Relaxed structures from a DFT study of interstitial Cr at the 90° Shockley partial in Si (Fd-3m)

They can include metastable forms and reference structures, such as a clean host or a free molecule. Learned potentials proposed many of the starting structures, and made any amorphous part.

The defect in the dipole's cell (CrSi576, charge +1, net moment 5 μB), relaxed in r2SCAN:
577
Lattice="18.8433 -18.9121 -0.0004 21.0148 18.9121 -0.0003 0 0 15.3992" pbc="T T T"
Si 16.46 -12.986 0.05
Si 23.084 -12.991 0.045
Si 18.675 -12.2 0.041
Si 25.256 -12.158 0.035
Si 11.932 -9.841 0.034
Si 14.172 -9.044 0.001
Si 9.706 -5.785 0.049
Si 30.753 3.408 0.048
Si 26.254 9.062 0.002
Si 28.493 9.862 0.034
Si 15.171 12.167 0.034
Si 21.754 12.213 0.041
Si 17.344 12.998 0.044
Si 21.009 -16.151 0.105
Si 16.568 -15.345 0.094
Si 7.475 -6.651 0.054
Si 9.696 -3.369 0.069
Si 31.786 -2.896 0.122
Si 5.068 -2.747 0.112
Si 35.375 2.754 0.097
Si 8.647 2.897 0.128
Si 4.342 3.569 0.103
Si 30.719 5.818 0.053
Si 32.956 6.672 0.051
Si 23.969 13 0.051
Si 17.248 15.35 0.1
Si 23.872 15.36 0.097
Si 19.423 16.161 0.105
Si 37.953 -0.394 0.197
Si 2.482 0.404 0.198
Si 4.739 -0.391 0.264
Si 35.696 0.399 0.259
Si 31.352 -0.607 0.518
Si 9.09 0.619 0.534
Si 29.05 -0.686 1.367
Si 11.36 0.628 1.422
Si 15.742 -0.395 1.686
Si 22.402 -0.388 1.746
Si 18.004 0.396 1.748
Si 24.661 0.405 1.677
Si 26.369 -5.93 1.84
Si 26.42 -3.591 1.799
Si 13.148 -3.472 1.822
Si 19.897 -3.541 1.822
Si 28.647 -2.947 1.801
Si 15.449 -2.741 1.816
Si 22.133 -2.737 1.81
Si 18.282 2.744 1.811
Si 24.953 2.747 1.814
Si 11.775 2.91 1.782
Si 27.247 3.494 1.824
Si 13.99 3.596 1.799
Si 20.518 3.552 1.822
Si 14.053 5.934 1.839
Si 15.298 -9.831 1.931
Si 21.947 -9.844 1.916
Si 28.521 -9.798 1.862
Si 17.53 -9.051 1.917
Si 24.143 -9.039 1.905
Si 30.74 -6.789 1.857
Si 17.56 -6.689 1.874
Si 24.162 -6.695 1.862
Si 13.086 -5.852 1.879
Si 19.792 -5.9 1.864
Cr 29.664 1.74 1.865
Si 20.628 5.911 1.863
Si 27.337 5.875 1.881
Si 16.258 6.703 1.862
Si 22.86 6.704 1.874
Si 9.686 6.798 1.858
Si 16.281 9.047 1.905
Si 22.897 9.067 1.917
Si 11.904 9.806 1.862
Si 18.477 9.853 1.916
Si 25.128 9.85 1.931
Si 17.7 -16.142 2.029
Si 19.896 -15.348 2.022
Si 13.099 -12.996 1.985
Si 19.788 -12.992 1.973
Si 15.329 -12.201 1.97
Si 21.985 -12.198 1.963
Si 10.816 -9.021 1.961
Si 10.828 -6.616 1.962
Si 32.919 -5.984 1.965
Si 6.318 -5.884 1.985
Si 32.864 -3.652 2.038
Si 6.245 -3.512 2.024
Si 34.996 -2.768 2.037
Si 8.466 -2.647 2.031
Si 5.439 2.769 2.039
Si 34.248 3.551 2.023
Si 7.567 3.661 2.041
Si 7.508 5.992 1.967
Si 29.593 6.639 1.964
Si 29.61 9.043 1.961
Si 18.443 12.207 1.963
Si 25.107 12.221 1.97
Si 20.64 13.003 1.973
Si 20.537 15.359 2.022
Si 22.733 16.153 2.029
Si 1.413 -0.4 2.117
Si 39.02 0.41 2.116
Si 32.044 2.684 2.059
Si 34.642 -0.422 2.21
Si 5.806 0.422 2.213
Si 8.086 -0.31 2.393
Si 32.356 0.313 2.393
Si 12.373 -0.304 3.417
Si 28.007 0.297 3.452
Si 25.718 -0.4 3.581
Si 14.667 0.406 3.587
Si 16.55 -3.538 3.747
Si 23.195 -3.532 3.74
Si 18.812 -2.751 3.743
Si 25.418 -2.746 3.719
Si 12.025 -2.645 3.74
Si 19.078 -0.4 3.679
Si 21.333 0.41 3.68
Si 14.996 2.749 3.715
Si 21.602 2.76 3.744
Si 17.218 3.54 3.739
Si 23.862 3.553 3.748
Si 10.773 3.758 3.732
Si 18.64 -9.84 3.848
Si 25.226 -9.825 3.835
Si 27.422 -9.051 3.789
Si 20.854 -9.048 3.836
Si 14.198 -6.665 3.809
Si 20.883 -6.69 3.793
Si 27.425 -6.731 3.77
Si 29.646 -6.062 3.773
Si 16.453 -5.901 3.794
Si 23.098 -5.889 3.783
Si 29.662 -3.757 3.754
Si 28.331 2.687 3.803
Si 17.323 5.896 3.782
Si 23.966 5.915 3.794
Si 10.779 6.062 3.771
Si 12.998 6.739 3.769
Si 19.537 6.7 3.793
Si 26.219 6.682 3.811
Si 13.002 9.058 3.789
Si 19.57 9.059 3.836
Si 15.199 9.834 3.834
Si 21.785 9.853 3.847
Si 16.569 -15.344 3.949
Si 16.46 -12.985 3.903
Si 23.084 -12.991 3.895
Si 18.675 -12.199 3.892
Si 25.256 -12.159 3.885
Si 11.931 -9.843 3.885
Si 14.171 -9.045 3.852
Si 7.475 -6.651 3.905
Si 9.706 -5.785 3.899
Si 9.696 -3.369 3.919
Si 30.735 3.394 3.939
Si 30.718 5.81 3.897
Si 32.953 6.67 3.907
Si 26.254 9.063 3.851
Si 28.493 9.862 3.886
Si 15.171 12.168 3.885
Si 21.754 12.213 3.892
Si 17.344 12.999 3.895
Si 23.969 13 3.901
Si 23.872 15.359 3.946
Si 21.009 -16.151 3.956
Si 31.785 -2.887 3.975
Si 5.068 -2.747 3.962
Si 37.951 -0.395 4.048
Si 2.483 0.404 4.049
Si 35.376 2.756 3.974
Si 8.647 2.897 3.978
Si 4.342 3.568 3.954
Si 17.248 15.35 3.955
Si 19.423 16.161 3.956
Si 4.74 -0.392 4.114
Si 35.694 0.4 4.115
Si 31.337 -0.609 4.384
Si 9.09 0.619 4.383
Si 29.071 -0.62 5.282
Si 11.36 0.628 5.272
Si 15.742 -0.395 5.536
Si 24.667 0.405 5.543
Si 28.646 -2.902 5.641
Si 22.406 -0.387 5.599
Si 18.004 0.396 5.598
Si 11.776 2.91 5.631
Si 13.99 3.596 5.648
Si 28.52 -9.799 5.712
Si 30.741 -6.792 5.71
Si 17.559 -6.69 5.724
Si 24.164 -6.694 5.712
Si 13.086 -5.852 5.729
Si 19.792 -5.9 5.714
Si 26.37 -5.926 5.69
Si 26.43 -3.587 5.652
Si 13.148 -3.472 5.672
Si 19.897 -3.541 5.672
Si 15.448 -2.74 5.665
Si 22.133 -2.736 5.662
Si 18.282 2.745 5.661
Si 24.952 2.751 5.671
Si 27.241 3.51 5.733
Si 20.517 3.552 5.673
Si 14.053 5.934 5.689
Si 20.628 5.911 5.714
Si 27.336 5.886 5.736
Si 16.258 6.703 5.711
Si 22.86 6.704 5.724
Si 9.686 6.797 5.707
Si 11.905 9.804 5.713
Si 13.094 -13.013 5.837
Si 19.788 -12.992 5.823
Si 15.322 -12.206 5.821
Si 21.986 -12.197 5.813
Si 15.296 -9.836 5.781
Si 21.947 -9.843 5.766
Si 17.528 -9.053 5.767
Si 10.816 -9.021 5.812
Si 24.143 -9.038 5.755
Si 10.828 -6.617 5.812
Si 32.918 -5.983 5.814
Si 6.318 -5.884 5.835
Si 7.508 5.992 5.816
Si 29.598 6.635 5.816
Si 16.281 9.047 5.754
Si 29.611 9.04 5.811
Si 22.897 9.067 5.767
Si 18.477 9.853 5.766
Si 25.128 9.851 5.781
Si 18.443 12.207 5.814
Si 25.107 12.221 5.82
Si 20.64 13.003 5.823
Si 17.702 -16.142 5.882
Si 19.897 -15.347 5.873
Si 32.862 -3.651 5.89
Si 6.245 -3.512 5.874
Si 34.992 -2.761 5.889
Si 8.466 -2.647 5.881
Si 31.967 2.651 5.89
Si 5.439 2.769 5.889
Si 34.185 3.528 5.874
Si 7.567 3.66 5.89
Si 20.537 15.359 5.873
Si 22.733 16.153 5.879
Si 1.413 -0.4 5.967
Si 39.019 0.41 5.966
Si 34.626 -0.415 6.062
Si 5.806 0.422 6.063
Si 8.086 -0.31 6.243
Si 32.345 0.315 6.245
Si 12.373 -0.304 7.266
Si 28.043 0.313 7.272
Si 25.75 -0.398 7.438
Si 14.666 0.406 7.436
Si 19.078 -0.4 7.529
Si 21.333 0.409 7.53
Si 27.422 -9.051 7.639
Si 20.884 -6.69 7.643
Si 27.425 -6.731 7.619
Si 29.644 -6.056 7.621
Si 16.453 -5.901 7.644
Si 23.098 -5.887 7.632
Si 29.653 -3.75 7.588
Si 16.55 -3.538 7.597
Si 23.2 -3.531 7.59
Si 18.812 -2.75 7.593
Si 25.422 -2.741 7.567
Si 12.025 -2.645 7.589
Si 14.996 2.749 7.565
Si 28.405 2.651 7.606
Si 21.6 2.76 7.595
Si 17.217 3.54 7.589
Si 23.859 3.554 7.603
Si 10.773 3.757 7.582
Si 17.322 5.896 7.631
Si 23.966 5.916 7.645
Si 10.779 6.062 7.62
Si 12.998 6.738 7.619
Si 19.536 6.701 7.643
Si 13.002 9.058 7.64
Si 23.084 -12.991 7.745
Si 18.673 -12.2 7.741
Si 25.256 -12.158 7.735
Si 11.931 -9.845 7.735
Si 18.639 -9.841 7.697
Si 25.226 -9.825 7.684
Si 14.17 -9.046 7.701
Si 20.854 -9.048 7.686
Si 14.198 -6.665 7.658
Si 9.706 -5.785 7.749
Si 26.219 6.686 7.666
Si 19.57 9.059 7.686
Si 26.254 9.066 7.703
Si 15.199 9.834 7.683
Si 21.785 9.853 7.697
Si 28.494 9.861 7.736
Si 15.171 12.168 7.734
Si 21.754 12.213 7.741
Si 17.343 13 7.744
Si 21.01 -16.151 7.806
Si 16.559 -15.346 7.796
Si 16.458 -12.987 7.751
Si 7.476 -6.652 7.754
Si 9.696 -3.369 7.769
Si 31.78 -2.889 7.827
Si 5.068 -2.747 7.812
Si 35.362 2.758 7.812
Si 8.647 2.897 7.828
Si 30.732 3.385 7.773
Si 4.342 3.569 7.804
Si 30.722 5.8 7.751
Si 32.952 6.668 7.755
Si 23.969 13 7.751
Si 17.246 15.353 7.804
Si 23.872 15.36 7.796
Si 19.421 16.162 7.805
Si 37.948 -0.393 7.897
Si 2.483 0.404 7.898
Si 4.74 -0.392 7.964
Si 35.691 0.402 7.963
Si 31.336 -0.612 8.233
Si 9.09 0.619 8.233
Si 29.065 -0.622 9.12
Si 11.359 0.629 9.121
Si 15.741 -0.395 9.386
Si 22.411 -0.386 9.447
Si 18.003 0.396 9.447
Si 24.672 0.406 9.385
Si 26.37 -5.926 9.539
Si 26.432 -3.588 9.499
Si 13.148 -3.472 9.522
Si 19.899 -3.541 9.522
Si 28.647 -2.902 9.484
Si 15.448 -2.741 9.515
Si 22.135 -2.735 9.511
Si 18.281 2.745 9.51
Si 24.969 2.75 9.515
Si 11.775 2.91 9.482
Si 27.268 3.488 9.526
Si 13.99 3.596 9.498
Si 20.515 3.552 9.523
Si 14.053 5.934 9.539
Si 15.296 -9.836 9.63
Si 21.947 -9.844 9.616
Si 28.52 -9.799 9.561
Si 17.528 -9.053 9.617
Si 24.143 -9.038 9.604
Si 30.739 -6.789 9.557
Si 17.559 -6.69 9.573
Si 24.164 -6.694 9.562
Si 13.085 -5.852 9.579
Si 19.792 -5.9 9.563
Si 20.627 5.911 9.563
Si 27.339 5.868 9.58
Si 16.258 6.703 9.561
Si 22.859 6.705 9.574
Si 9.686 6.798 9.557
Si 16.281 9.047 9.603
Si 22.896 9.067 9.617
Si 11.904 9.807 9.562
Si 18.477 9.854 9.616
Si 25.127 9.853 9.632
Si 17.697 -16.142 9.728
Si 19.894 -15.348 9.722
Si 13.095 -13.014 9.684
Si 19.788 -12.992 9.672
Si 15.321 -12.206 9.67
Si 21.985 -12.198 9.663
Si 10.815 -9.022 9.661
Si 10.828 -6.617 9.661
Si 32.918 -5.985 9.664
Si 6.318 -5.884 9.685
Si 32.862 -3.654 9.737
Si 6.246 -3.512 9.723
Si 34.99 -2.76 9.737
Si 8.466 -2.647 9.73
Si 31.965 2.658 9.731
Si 5.44 2.769 9.739
Si 34.185 3.527 9.722
Si 7.568 3.661 9.74
Si 7.508 5.992 9.666
Si 29.597 6.633 9.662
Si 29.611 9.038 9.661
Si 18.443 12.208 9.662
Si 25.106 12.223 9.67
Si 20.64 13.004 9.672
Si 20.536 15.359 9.722
Si 22.733 16.153 9.729
Si 1.412 -0.399 9.816
Si 39.019 0.411 9.815
Si 34.624 -0.414 9.91
Si 5.806 0.422 9.913
Si 8.086 -0.31 10.093
Si 32.345 0.321 10.088
Si 12.373 -0.304 11.116
Si 28.044 0.312 11.108
Si 25.751 -0.398 11.282
Si 14.666 0.406 11.286
Si 29.652 -3.75 11.434
Si 16.55 -3.538 11.446
Si 23.201 -3.531 11.439
Si 18.812 -2.75 11.442
Si 25.423 -2.741 11.414
Si 12.025 -2.645 11.439
Si 19.078 -0.399 11.378
Si 21.333 0.409 11.377
Si 14.995 2.749 11.415
Si 28.405 2.652 11.43
Si 21.602 2.76 11.442
Si 17.217 3.54 11.439
Si 23.861 3.553 11.441
Si 10.773 3.758 11.432
Si 18.639 -9.84 11.547
Si 25.226 -9.825 11.534
Si 27.422 -9.051 11.488
Si 20.854 -9.048 11.535
Si 14.198 -6.665 11.508
Si 20.884 -6.69 11.493
Si 27.425 -6.731 11.468
Si 29.644 -6.055 11.47
Si 16.453 -5.901 11.493
Si 23.099 -5.887 11.481
Si 17.322 5.897 11.481
Si 23.967 5.915 11.493
Si 10.779 6.063 11.47
Si 12.998 6.739 11.469
Si 19.536 6.701 11.493
Si 26.221 6.683 11.506
Si 13.002 9.059 11.489
Si 19.57 9.059 11.535
Si 15.199 9.832 11.533
Si 21.784 9.853 11.547
Si 16.56 -15.346 11.645
Si 16.459 -12.987 11.6
Si 23.084 -12.991 11.594
Si 18.674 -12.2 11.591
Si 25.256 -12.158 11.585
Si 11.932 -9.845 11.584
Si 14.171 -9.046 11.55
Si 7.475 -6.652 11.604
Si 9.706 -5.785 11.598
Si 9.696 -3.369 11.619
Si 30.732 3.385 11.616
Si 30.722 5.8 11.597
Si 32.952 6.668 11.602
Si 26.254 9.063 11.551
Si 28.494 9.861 11.584
Si 15.172 12.166 11.583
Si 21.754 12.213 11.591
Si 17.344 13 11.594
Si 23.969 13.001 11.601
Si 23.872 15.36 11.646
Si 21.009 -16.151 11.654
Si 31.78 -2.891 11.673
Si 5.068 -2.747 11.661
Si 37.95 -0.393 11.746
Si 2.482 0.404 11.747
Si 35.365 2.758 11.658
Si 8.647 2.897 11.677
Si 4.342 3.568 11.652
Si 17.246 15.352 11.651
Si 19.421 16.161 11.655
Si 4.74 -0.391 11.814
Si 35.694 0.403 11.809
Si 31.34 -0.612 12.075
Si 9.09 0.619 12.083
Si 29.069 -0.623 12.954
Si 11.359 0.628 12.972
Si 15.742 -0.395 13.236
Si 24.668 0.404 13.228
Si 26.431 -3.588 13.346
Si 28.646 -2.901 13.332
Si 22.407 -0.387 13.295
Si 18.003 0.396 13.296
Si 11.775 2.91 13.331
Si 27.248 3.502 13.331
Si 13.989 3.596 13.348
Si 28.52 -9.798 13.411
Si 30.74 -6.789 13.406
Si 17.559 -6.69 13.423
Si 24.164 -6.694 13.411
Si 13.086 -5.852 13.428
Si 19.792 -5.9 13.413
Si 26.37 -5.926 13.388
Si 13.148 -3.472 13.372
Si 19.898 -3.541 13.371
Si 15.448 -2.74 13.365
Si 22.134 -2.736 13.359
Si 18.282 2.745 13.36
Si 24.956 2.749 13.361
Si 20.517 3.552 13.371
Si 14.052 5.934 13.389
Si 20.628 5.911 13.413
Si 27.337 5.878 13.428
Si 16.258 6.703 13.412
Si 22.86 6.704 13.422
Si 9.686 6.798 13.407
Si 11.904 9.807 13.412
Si 13.095 -13.012 13.531
Si 19.788 -12.992 13.522
Si 15.322 -12.206 13.519
Si 21.986 -12.198 13.513
Si 15.296 -9.835 13.48
Si 21.947 -9.844 13.465
Si 17.528 -9.053 13.467
Si 10.816 -9.021 13.509
Si 24.143 -9.038 13.454
Si 10.828 -6.616 13.511
Si 32.919 -5.987 13.513
Si 6.318 -5.884 13.534
Si 7.508 5.992 13.516
Si 29.598 6.635 13.507
Si 16.281 9.047 13.454
Si 29.611 9.04 13.51
Si 22.897 9.067 13.467
Si 18.477 9.853 13.465
Si 25.128 9.851 13.48
Si 18.443 12.207 13.512
Si 25.107 12.221 13.52
Si 20.64 13.003 13.522
Si 17.701 -16.142 13.576
Si 19.897 -15.347 13.571
Si 32.864 -3.657 13.582
Si 6.245 -3.512 13.573
Si 34.992 -2.763 13.586
Si 8.466 -2.647 13.58
Si 31.972 2.651 13.569
Si 5.439 2.769 13.588
Si 34.188 3.528 13.568
Si 7.567 3.661 13.59
Si 20.537 15.359 13.571
Si 22.733 16.153 13.579
Si 1.413 -0.399 13.666
Si 39.02 0.41 13.664
Si 34.632 -0.416 13.757
Si 5.806 0.422 13.762
Si 8.086 -0.31 13.943
Si 32.354 0.317 13.928
Si 28.026 0.302 14.936
Si 12.373 -0.304 14.966
Si 25.733 -0.404 15.13
Si 14.667 0.406 15.136
Si 19.078 -0.399 15.227
Si 21.332 0.41 15.225
Si 28.353 2.67 15.244
Si 27.423 -9.05 15.338
Si 20.883 -6.691 15.342
Si 27.425 -6.729 15.317
Si 29.646 -6.056 15.32
Si 16.453 -5.9 15.343
Si 23.098 -5.889 15.331
Si 29.657 -3.749 15.279
Si 16.55 -3.538 15.296
Si 23.197 -3.533 15.289
Si 18.812 -2.75 15.292
Si 25.419 -2.746 15.261
Si 12.025 -2.645 15.289
Si 14.996 2.749 15.265
Si 21.601 2.76 15.292
Si 17.218 3.54 15.289
Si 23.861 3.554 15.293
Si 10.773 3.758 15.282
Si 17.323 5.896 15.331
Si 23.966 5.916 15.343
Si 10.779 6.063 15.32
Si 12.998 6.739 15.318
Si 19.537 6.701 15.342
Si 13.002 9.059 15.339
Si 18.639 -9.84 15.396
Si 25.226 -9.824 15.384
Si 20.854 -9.049 15.385
Si 14.198 -6.664 15.358
Si 26.22 6.681 15.358
Si 19.57 9.059 15.385
Si 15.199 9.833 15.384
Si 21.785 9.853 15.397
